Relaxed structures: Ag2InBSe4

In Ag2InBSe4, every In atom was replaced by Sc or Tl. Each began in the structure of Ag2InBSe4, and the atoms and the lattice relaxed within its symmetry.

Ag2InBSe4 (I-4), relaxed in AM05 (VASP):
{"group": "I-4", "cell": {"a": 5.837, "c": 10.806}, "sites": [["Ag", "2a", 0, 0, 0], ["Ag", "2d", 0, 0.5, 0.75], ["B", "2c", 0, 0.5, 0.25], ["In", "2b", 0, 0, 0.5], ["Se", "8g", 0.2069, 0.289, 0.1433]]}

Ag2InBSe4 (I-4), relaxed in LDA (CP2K):
{"group": "I-4", "cell": {"a": 5.766, "c": 10.747}, "sites": [["Ag", "2a", 0, 0, 0], ["Ag", "2d", 0, 0.5, 0.75], ["B", "2c", 0, 0.5, 0.25], ["In", "2b", 0, 0, 0.5], ["Se", "8g", 0.2073, 0.287, 0.1433]]}

Ag2ScBSe4 (I-4), relaxed in PBEsol (our DFT code):
{"group": "I-4", "cell": {"a": 5.663, "c": 11.194}, "sites": [["Ag", "2a", 0, 0, 0], ["Ag", "2d", 0, 0.5, 0.75], ["B", "2c", 0, 0.5, 0.25], ["Sc", "2b", 0, 0, 0.5], ["Se", "8g", 0.2057, 0.7108, 0.3584]]}

Ag2ScBSe4 (I-4), relaxed in AM05 (VASP):
{"group": "I-4", "cell": {"a": 5.692, "c": 11.191}, "sites": [["Ag", "2a", 0, 0, 0], ["Ag", "2d", 0, 0.5, 0.75], ["B", "2c", 0, 0.5, 0.25], ["Sc", "2b", 0, 0, 0.5], ["Se", "8g", 0.2053, 0.7105, 0.3584]]}

Ag2ScBSe4 (I-4), relaxed in HSE06 (our DFT code):
{"group": "I-4", "cell": {"a": 5.817, "c": 11.063}, "sites": [["Ag", "2a", 0, 0, 0], ["Ag", "2d", 0, 0.5, 0.75], ["B", "2c", 0, 0.5, 0.25], ["Sc", "2b", 0, 0, 0.5], ["Se", "8g", 0.1989, 0.7097, 0.3589]]}

Ag2TlBSe4 (I-4), relaxed in AM05 (VASP):
{"group": "I-4", "cell": {"a": 5.839, "c": 11.069}, "sites": [["Ag", "2a", 0, 0, 0], ["Ag", "2d", 0, 0.5, 0.75], ["B", "2c", 0, 0.5, 0.25], ["Se", "8g", 0.2004, 0.2825, 0.1466], ["Tl", "2b", 0, 0, 0.5]]}

Ag2TlBSe4 (I-4), relaxed in HSE06 (our DFT code):
{"group": "I-4", "cell": {"a": 5.944, "c": 10.898}, "sites": [["Ag", "2a", 0, 0, 0], ["Ag", "2d", 0, 0.5, 0.75], ["B", "2c", 0, 0.5, 0.25], ["Se", "8g", 0.202, 0.291, 0.1454], ["Tl", "2b", 0, 0, 0.5]]}

Ag2TlBSe4 (I-4), relaxed in LDA (CP2K):
{"group": "I-4", "cell": {"a": 5.768, "c": 10.994}, "sites": [["Ag", "2a", 0, 0, 0], ["Ag", "2d", 0, 0.5, 0.75], ["B", "2c", 0, 0.5, 0.25], ["Se", "8g", 0.2008, 0.2806, 0.1465], ["Tl", "2b", 0, 0, 0.5]]}
